Relaxed surfaces of MgAgAs (F-43m)

Miller indices refer to the conventional cell with roughly a = 6.2 Å. A slab's termination, or an adsorbate's site, needn't be the most stable one. Unless it was free, the lattice is the bulk crystal's, which may come from another functional.

A (111) slab (4 Ag, 4 As and 4 Mg atoms), relaxed in PBEsol with the first 6 atoms held:
12
Lattice="4.4117 0 0 -2.2058 3.8206 0 0 0 27.0074" pbc="T T F"
Mg 2.206 1.274 10.802
As 0 0 11.703
Ag 0 2.547 12.603
Mg 0 0 14.404
As 0 2.547 15.305
Ag 2.206 1.274 16.205
Mg 0 2.547 7.596
As 2.206 1.274 7.944
Ag 0 0 9.107
Mg 0 2.547 17.962
As 2.206 1.274 18.974
Ag 0 0 19.249

A (110) slab (14 Ag, 14 As and 14 Mg atoms), relaxed in PBEsol with the first 24 atoms held:
42
Lattice="4.4117 0 0 0 12.4781 0 0 0 29.8408" pbc="T T F"
Ag 0 0 11.612
As 2.206 1.56 11.612
Mg 0 3.12 11.612
Ag 0 6.239 11.612
As 2.206 7.799 11.612
Mg 0 9.359 11.612
Mg 2.206 0 13.817
Ag 2.206 3.12 13.817
As 0 4.679 13.817
Mg 2.206 6.239 13.817
Ag 2.206 9.359 13.817
As 0 10.918 13.817
Ag 0 0 16.023
As 2.206 1.56 16.023
Mg 0 3.12 16.023
Ag 0 6.239 16.023
As 2.206 7.799 16.023
Mg 0 9.359 16.023
Mg 2.206 0 18.229
Ag 2.206 3.12 18.229
As 0 4.679 18.229
Mg 2.206 6.239 18.229
Ag 2.206 9.359 18.229
As 0 10.918 18.229
As 2.206 1.553 7.007
Mg 0 2.908 7.447
Ag 0 0.163 7.518
Ag 2.206 2.968 9.34
As 0 4.724 9.32
Mg 2.206 0.051 9.355
As 0 10.864 9.357
Mg 2.206 6.016 9.68
Ag 2.206 9.643 9.764
Ag 0 0.276 20.085
Mg 0 9.142 20.165
As 2.206 1.503 20.485
Mg 0 3.165 20.487
Ag 0 6.089 20.501
As 2.206 7.843 20.513
Ag 2.206 3.277 22.325
Mg 2.206 6.023 22.386
As 0 4.672 22.831

A (331) slab (10 Ag, 10 As and 10 Mg atoms), relaxed in PBEsol with the first 12 atoms held:
30
Lattice="4.4117 0 0 2.2058 9.615 0 0 0 27.9976" pbc="T T F"
Mg 4.412 4.048 11.494
As 2.206 2.53 11.852
Ag 4.412 1.012 12.21
Mg 2.206 7.591 12.925
As 4.412 6.073 13.283
Ag 2.206 4.554 13.641
Mg 2.206 1.518 14.357
As 0 0 14.714
Ag 4.412 8.097 15.072
Mg 4.412 5.061 15.788
As 2.206 3.542 16.146
Ag 4.412 2.024 16.504
As 2.206 1.466 7.351
Mg 4.412 2.894 7.512
Ag 4.412 0.183 8.096
As 4.412 5.092 8.907
Mg 2.206 6.434 8.964
Ag 2.206 3.396 9.331
Mg 2.206 0.567 9.963
As 2.206 8.616 10.394
Ag 4.412 7.121 10.858
Mg 2.206 8.624 17.215
As 4.412 7.093 17.553
Ag 2.206 5.514 18.031
Mg 2.206 2.634 18.695
Ag 4.412 9.328 18.921
As 4.412 1.006 19.071
Mg 4.412 5.92 19.912
Ag 4.412 3.197 20.411
As 2.206 4.649 20.613
